Relaxed structures: Fm-3m HoTe(100) on Im-3m W(100)

1 cell of HoTe(100) on 2 of W(100), with [01-1] along [01-1]; the film is strained by +3.8% and +3.8% in the plane and −0.9% along its normal. The learned potential PET-MAD placed the film on the substrate, for up to three pairs of terminations. DFT then relaxed up to 6 Å on each side of the interface, with the rest of the substrate held and the rest of the film rigid, and the same atoms of each slab alone.

The interface (4 Ho, 4 Te and 16 W atoms), relaxed in r2SCAN+rVV10:
24
Lattice="3.1589 3.1589 0 -3.1589 3.1589 0 0 0 35.84" pbc="T T F"
W -1.573 1.579 6.78
W -1.573 4.738 6.78
W -3.156 3.159 8.175
W 0.002 3.159 8.175
W -1.579 1.579 9.826
W 1.58 1.579 9.826
W 0 0 11.369
W 0 3.159 11.369
W -1.579 1.581 12.979
W 1.58 1.581 12.982
W 0 0.003 14.525
W 0 3.161 14.525
W 1.58 1.583 16.13
W -1.579 1.582 16.16
W 0.001 0.006 17.652
W 0.001 3.165 17.652
Te 1.581 1.591 19.481
Ho -1.578 1.588 19.714
Ho 1.589 1.646 22.623
Te -1.57 1.651 22.756
Te 1.586 1.668 25.567
Ho -1.576 1.666 25.83
Ho 1.565 1.663 28.46
Te -1.594 1.663 28.954

The strained slab of Fm-3m HoTe(100) alone (4 Ho and 4 Te atoms), relaxed in r2SCAN+rVV10:
8
Lattice="3.1589 3.1589 0 -3.1589 3.1589 0 0 0 23.04" pbc="T T F"
Te 1.643 1.88 6.803
Ho -1.515 1.88 7.332
Ho 1.657 1.881 9.881
Te -1.502 1.881 10.213
Te 1.665 1.885 12.975
Ho -1.496 1.883 13.237
Ho 1.645 1.879 15.867
Te -1.514 1.879 16.362
